Relaxed crystal structures

AgAuS2 (P21/c), relaxed in r2SCAN:
{"group": "P2_1/c", "cell": {"a": 6.248, "b": 4.409, "c": 6.323, "beta": 109.94}, "sites": [["Ag", "2a", 0, 0, 0], ["Au", "2d", 0.5, 0, 0.5], ["S", "4e", 0.2795, 0.3558, 0.2294]]}

Ag2Au3S5 (C2/m), relaxed in r2SCAN:
{"group": "C2/m", "cell": {"a": 8.156, "b": 17.579, "c": 6.4, "beta": 108.82}, "sites": [["Au", "2a", 0, 0, 0], ["Ag", "4g", 0, 0.1947, 0], ["Ag", "4g", 0, 0.3983, 0], ["Au", "2d", 0, 0.5, 0.5], ["Au", "4h", 0, 0.0997, 0.5], ["Au", "4h", 0, 0.2992, 0.5], ["S", "4i", 0.1442, 0, 0.7413], ["S", "8j", 0.15, 0.1991, 0.7335], ["S", "8j", 0.1489, 0.3992, 0.7309]]}

Ag2Au3SeS4 (C2/m), relaxed in r2SCAN:
{"group": "C2/m", "cell": {"a": 8.187, "b": 17.756, "c": 6.445, "beta": 109.07}, "sites": [["Au", "2a", 0, 0, 0], ["Ag", "4g", 0, 0.1992, 0], ["Ag", "4g", 0, 0.3955, 0], ["Au", "2d", 0, 0.5, 0.5], ["Au", "4h", 0, 0.1039, 0.5], ["Au", "4h", 0, 0.3009, 0.5], ["Se", "4i", 0.1595, 0, 0.7419], ["S", "8j", 0.1504, 0.2023, 0.735], ["S", "8j", 0.1473, 0.3998, 0.7313]]}

Ag2Au3S5 (C2/m), relaxed in r2SCAN:
{"group": "C2/m", "cell": {"a": 8.041, "b": 3.521, "c": 32.245, "beta": 109.51}, "sites": [["Au", "2a", 0, 0, 0], ["Ag", "4i", 0.0411, 0, 0.2021], ["Ag", "4i", 0.0131, 0, 0.4007], ["Au", "2d", 0, 0.5, 0.5], ["Au", "4i", 0.5459, 0, 0.1031], ["Au", "4i", 0.5265, 0, 0.3013], ["S", "4i", 0.111, 0, 0.9429], ["S", "4i", 0.198, 0, 0.1498], ["S", "4i", 0.1728, 0, 0.3489], ["S", "4i", 0.1465, 0, 0.5476], ["S", "4i", 0.1195, 0, 0.7463]]}

Ag2Au3S5 (C2/m), relaxed in r2SCAN:
{"group": "C2/m", "cell": {"a": 12.89, "b": 17.601, "c": 8.598, "beta": 112.19}, "sites": [["Au", "4i", 0.1345, 0, 0.0907], ["Ag", "8j", 0.1444, 0.1968, 0.0986], ["Ag", "8j", 0.1403, 0.3995, 0.0955], ["Au", "4i", 0.4895, 0, 0.2744], ["Au", "8j", -0.0109, 0.1003, 0.2743], ["Au", "8j", -0.0094, 0.2997, 0.2743], ["S", "4i", 0.145, 0, 0.8254], ["S", "4i", 0.1231, 0, 0.354], ["S", "8j", 0.1443, 0.2003, 0.8172], ["S", "8j", 0.143, 0.3991, 0.8168], ["S", "8j", 0.1231, 0.1993, 0.3647], ["S", "8j", 0.1228, 0.4, 0.3633]]}
